Relaxed surfaces of YAu4 (I4/m)

Miller indices refer to the conventional cell with roughly a = 6.8 Å, c = 4.2 Å. A slab's termination, or an adsorbate's site, needn't be the most stable one. Unless it was free, the lattice is the bulk crystal's, which may come from another functional.

A (121) slab (12 Au and 3 Y atoms), relaxed in r2SCAN:
15
Lattice="5.2118 0 0 2.5506 7.4904 0 0 0 20.2338" pbc="T T F"
Au 6.949 5.873 7.54
Au 1.722 2.982 7.609
Au 4.328 7.408 7.595
Y 4.369 1.44 7.699
Au 4.366 4.517 7.652
Au 0.921 1.492 10.083
Au 3.515 2.965 10.148
Y 6.062 4.52 10.117
Au 3.397 6.075 10.086
Au 3.44 0.057 10.151
Y 5.204 0.11 12.535
Au 2.585 1.632 12.639
Au 2.546 4.523 12.582
Au 5.19 6.058 12.624
Au 5.175 3.167 12.694
